Relaxed structures from a DFT study of SiH2I2 adsorbed on Ge(100)-(2×1), with one H on each dimer atom

They can include metastable forms and reference structures, such as a clean host or a free molecule. Learned potentials proposed many of the starting structures, and made any amorphous part.

A slab (Ge56H26I2Si), relaxed in r2SCAN+rVV10 with the first 32 atoms held:
85
Lattice="11.3135 0 0 0 11.3135 0 0 0 32" pbc="T T F"
H 3.677 0.849 5.007
H 9.331 0.846 5
H 4.808 1.98 5.007
H 10.467 1.982 5
H 0.846 3.674 5
H 6.505 3.677 5.007
H 1.982 4.811 5
H 7.637 4.808 5.007
H 3.674 6.503 5
H 9.334 6.505 5.007
H 4.811 7.639 5
H 10.465 7.637 5.007
H 0.849 9.334 5.007
H 6.503 9.331 5
H 1.98 10.465 5.007
H 7.639 10.467 5
Ge 2.828 0 5.937
Ge 8.485 0 5.937
Ge 0 2.828 5.937
Ge 5.657 2.828 5.937
Ge 2.828 5.657 5.937
Ge 8.485 5.657 5.937
Ge 0 8.485 5.937
Ge 5.657 8.485 5.937
Ge 1.414 1.414 7.352
Ge 7.071 1.414 7.352
Ge 4.243 4.243 7.352
Ge 9.899 4.243 7.352
Ge 1.414 7.071 7.352
Ge 7.071 7.071 7.352
Ge 4.243 9.899 7.352
Ge 9.899 9.899 7.352
Ge 11.293 0.02 8.758
Ge 8.505 2.808 8.758
Ge 2.807 2.851 8.757
Ge 0.023 5.635 8.758
Ge 5.633 5.681 8.759
Ge 2.852 8.462 8.758
Ge 8.463 8.506 8.758
Ge 5.679 11.29 8.758
Ge 4.243 1.414 10.083
Ge 7.068 4.245 10.084
Ge 9.899 7.071 10.083
Ge 1.417 9.897 10.084
Ge 9.899 1.415 10.249
Ge 1.419 4.247 10.252
Ge 4.242 7.072 10.258
Ge 7.067 9.894 10.253
Ge 5.652 2.832 11.445
Ge 8.482 5.661 11.445
Ge 0.004 8.48 11.445
Ge 2.833 11.309 11.445
Ge 0.003 2.832 11.702
Ge 2.831 5.658 11.722
Ge 5.655 8.482 11.723
Ge 8.482 11.311 11.702
Ge 1.495 1.335 12.989
Ge 6.989 1.493 12.989
Ge 4.329 4.163 13.014
Ge 9.821 4.324 12.989
Ge 7.15 6.985 13.014
Ge 1.331 7.151 13.015
Ge 9.979 9.819 12.989
Ge 4.162 9.982 13.015
Ge 7.969 3.344 14.245
Ge 0.519 10.795 14.247
Ge 5.129 0.539 14.259
Ge 3.356 2.292 14.254
Ge 6.209 5.105 14.265
Ge 10.774 6.184 14.259
Ge 9.021 7.958 14.254
Ge 2.281 9.033 14.257
H 5.509 0.192 15.707
H 2.968 2.639 15.703
H 8.348 2.965 15.687
H 5.865 5.448 15.719
H 11.121 5.804 15.707
H 8.675 8.345 15.703
H 2.628 8.686 15.713
H 0.142 11.171 15.691
I 2.883 5.569 17.041
I 5.746 8.43 17.043
Si 3.797 7.517 18.192
H 2.755 8.56 18.255
H 4.222 7.091 19.54
